Relaxed surfaces of MoTe2 (P21/m)

Miller indices refer to the conventional cell with roughly a = 6.3 Å, b = 3.5 Å, c = 14.9 Å, beta = 92.1°. A slab's termination, or an adsorbate's site, needn't be the most stable one. Unless it was free, the lattice is the bulk crystal's, which may come from another functional.

A (001) slab (4 Mo and 8 Te atoms), relaxed in RPBE with the first 6 atoms held:
12
Lattice="3.4928 0 0 0 6.3206 0 0 0 25.8157" pbc="T T F"
Te 2.62 0.821 6.013
Te 0.873 3.938 6.604
Mo 0.873 1.465 7.995
Mo 2.62 5.509 8.202
Te 2.62 3.037 9.576
Te 0.873 6.151 10.192
Te 0.873 2.801 15.55
Te 2.62 6.007 16.143
Mo 2.62 2.158 17.533
Mo 0.873 4.437 17.738
Te 0.873 0.588 19.128
Te 2.62 3.794 19.72

A (001) slab with N added as an adsorbate (8 Mo, 1 N and 16 Te atoms), relaxed in RPBE with the first 12 atoms held:
25
Lattice="-6.9857 0 0 -3.4928 -6.3206 0 0 0 25.8157" pbc="T T F"
Te -7.859 -5.499 6.013
Te -4.366 -5.499 6.013
Te -6.112 -2.382 6.604
Te -2.62 -2.382 6.604
Mo -9.605 -4.855 7.995
Mo -6.112 -4.855 7.995
Mo -4.366 -0.812 8.202
Mo -0.873 -0.812 8.202
Te -7.859 -3.284 9.576
Te -4.366 -3.284 9.576
Te -6.112 -0.17 10.192
Te -2.62 -0.17 10.192
Te -5.39 -2.783 15.7
Te -2.086 -2.787 15.679
Te -7.254 -5.892 16.334
Te -3.823 -6.07 16.423
Mo -7.113 -3.364 17.703
Mo -3.836 -3.664 17.846
Mo -5.335 -1.184 17.904
Mo -2.221 -1.29 17.991
N -1.946 -3.437 18.295
Te -5.774 -5.086 19.362
Te -9.41 -5.37 19.658
Te -7.272 -1.648 19.961
Te -3.901 -1.938 20.077

A (001) slab with N added as an adsorbate (8 Mo, 1 N and 16 Te atoms), relaxed in RPBE with the first 12 atoms held:
25
Lattice="-6.9857 0 0 -3.4928 -6.3206 0 0 0 25.8157" pbc="T T F"
Te -7.859 -2.67 6.014
Te -4.366 -2.67 6.014
Te -9.605 -5.867 6.607
Te -6.112 -5.867 6.607
Mo -6.112 -2.023 7.994
Mo -2.62 -2.023 7.994
Mo -7.859 -4.3 8.208
Mo -4.366 -4.3 8.208
Te -4.366 -0.457 9.575
Te -0.873 -0.457 9.575
Te -6.112 -3.642 10.196
Te -2.62 -3.642 10.196
Te -2.62 -0.701 15.816
Te -6.112 -0.687 15.861
Te -7.799 -3.864 16.497
Te -4.426 -3.864 16.497
Mo -7.737 -1.443 17.935
Mo -4.488 -1.443 17.935
Mo -9.605 -5.399 18.023
Mo -6.112 -5.51 18.135
N -2.62 -1.301 18.393
Te -6.112 -3.018 19.575
Te -2.62 -3.125 19.683
Te -7.947 -5.991 20.148
Te -4.278 -5.991 20.148

A (001) slab (8 Mo and 16 Te atoms), relaxed in RPBE with the first 12 atoms held:
24
Lattice="-6.9857 0 0 -3.4928 -6.3206 0 0 0 25.8157" pbc="T T F"
Te -7.859 -5.499 6.013
Te -4.366 -5.499 6.013
Te -6.112 -2.382 6.604
Te -2.62 -2.382 6.604
Mo -9.605 -4.855 7.995
Mo -6.112 -4.855 7.995
Mo -4.366 -0.812 8.202
Mo -0.873 -0.812 8.202
Te -7.859 -3.284 9.576
Te -4.366 -3.284 9.576
Te -6.112 -0.17 10.192
Te -2.62 -0.17 10.192
Te -5.898 -2.942 15.771
Te -2.405 -2.942 15.771
Te -7.644 -6.054 16.361
Te -4.151 -6.055 16.362
Mo -7.644 -3.584 17.754
Mo -4.151 -3.584 17.753
Mo -5.897 -1.301 17.954
Mo -2.405 -1.3 17.954
Te -9.39 -5.151 19.347
Te -5.897 -5.15 19.349
Te -7.644 -1.942 19.936
Te -4.151 -1.943 19.936

A (001) slab with O added as an adsorbate (8 Mo, 1 O and 16 Te atoms), relaxed in RPBE with the first 12 atoms held:
25
Lattice="-6.9857 0 0 -3.4928 -6.3206 0 0 0 25.8157" pbc="T T F"
Te -7.859 -2.67 6.014
Te -4.366 -2.67 6.014
Te -9.605 -5.867 6.607
Te -6.112 -5.867 6.607
Mo -6.112 -2.023 7.994
Mo -2.62 -2.023 7.994
Mo -7.859 -4.3 8.208
Mo -4.366 -4.3 8.208
Te -4.366 -0.457 9.575
Te -0.873 -0.457 9.575
Te -6.112 -3.642 10.196
Te -2.62 -3.642 10.196
Te -6.112 -0.918 15.465
Te -2.62 -0.914 15.508
Te -7.855 -4.045 16.099
Te -4.37 -4.045 16.099
Mo -7.819 -1.554 17.467
Mo -4.405 -1.554 17.467
Mo -9.605 -5.632 17.69
Mo -6.112 -5.612 17.695
Te -2.62 -3.16 18.908
Te -6.112 -3.128 19.093
Te -7.86 -6.277 19.677
Te -4.365 -6.277 19.677
O -2.62 -2.881 20.746

A (001) slab with C added as an adsorbate (1 C, 8 Mo and 16 Te atoms), relaxed in RPBE with the first 12 atoms held:
25
Lattice="-6.9857 0 0 -3.4928 -6.3206 0 0 0 25.8157" pbc="T T F"
Te -7.859 -5.499 6.013
Te -4.366 -5.499 6.013
Te -6.112 -2.382 6.604
Te -2.62 -2.382 6.604
Mo -9.605 -4.855 7.995
Mo -6.112 -4.855 7.995
Mo -4.366 -0.812 8.202
Mo -0.873 -0.812 8.202
Te -7.859 -3.284 9.576
Te -4.366 -3.284 9.576
Te -6.112 -0.17 10.192
Te -2.62 -0.17 10.192
Te -2.674 -3.151 15.476
Te -6.163 -3.075 15.512
Te -7.871 -6.298 16.142
Te -4.453 -6.298 16.142
Mo -7.75 -3.912 17.597
Mo -4.571 -3.911 17.594
C -2.667 -3.73 17.701
Mo -2.672 -1.555 17.726
Mo -6.156 -1.491 17.696
Te -9.651 -5.465 19.288
Te -6.157 -5.466 19.296
Te -7.849 -2.172 19.731
Te -4.47 -2.173 19.732

A (001) slab with H added as an adsorbate (1 H, 8 Mo and 16 Te atoms), relaxed in RPBE with the first 12 atoms held:
25
Lattice="-6.9857 0 0 -3.4928 -6.3206 0 0 0 25.8157" pbc="T T F"
Te -7.859 -5.499 6.013
Te -4.366 -5.499 6.013
Te -6.112 -2.382 6.604
Te -2.62 -2.382 6.604
Mo -9.605 -4.855 7.995
Mo -6.112 -4.855 7.995
Mo -4.366 -0.812 8.202
Mo -0.873 -0.812 8.202
Te -7.859 -3.284 9.576
Te -4.366 -3.284 9.576
Te -6.112 -0.17 10.192
Te -2.62 -0.17 10.192
Te -6.042 -3.379 15.511
Te -2.549 -3.547 15.715
Te -4.233 -0.271 16.167
Te -0.865 -0.271 16.168
Mo -7.584 -4.122 17.591
Mo -4.5 -4.121 17.591
Mo -2.551 -1.886 17.827
Mo -6.044 -1.82 17.752
Te -9.535 -5.62 18.872
Te -6.042 -5.711 19.272
Te -7.753 -2.496 19.768
Te -4.334 -2.494 19.768
H -9.536 -5.439 20.566

A (001) slab with H added as an adsorbate (1 H, 8 Mo and 16 Te atoms), relaxed in RPBE with the first 12 atoms held:
25
Lattice="-6.9857 0 0 -3.4928 -6.3206 0 0 0 25.8157" pbc="T T F"
Te -7.859 -5.499 6.013
Te -4.366 -5.499 6.013
Te -6.112 -2.382 6.604
Te -2.62 -2.382 6.604
Mo -9.605 -4.855 7.995
Mo -6.112 -4.855 7.995
Mo -4.366 -0.812 8.202
Mo -0.873 -0.812 8.202
Te -7.859 -3.284 9.576
Te -4.366 -3.284 9.576
Te -6.112 -0.17 10.192
Te -2.62 -0.17 10.192
Te -6.112 -3.897 15.676
Te -2.62 -3.915 15.684
Te -4.367 -0.716 16.267
Te -0.872 -0.716 16.267
Mo -7.802 -4.594 17.695
Mo -4.422 -4.594 17.695
Mo -6.112 -2.275 17.851
Mo -2.62 -2.248 17.872
H -2.62 -4.016 18.249
Te -9.605 -6.182 19.302
Te -6.112 -6.143 19.306
Te -7.825 -2.909 19.867
Te -4.4 -2.909 19.867
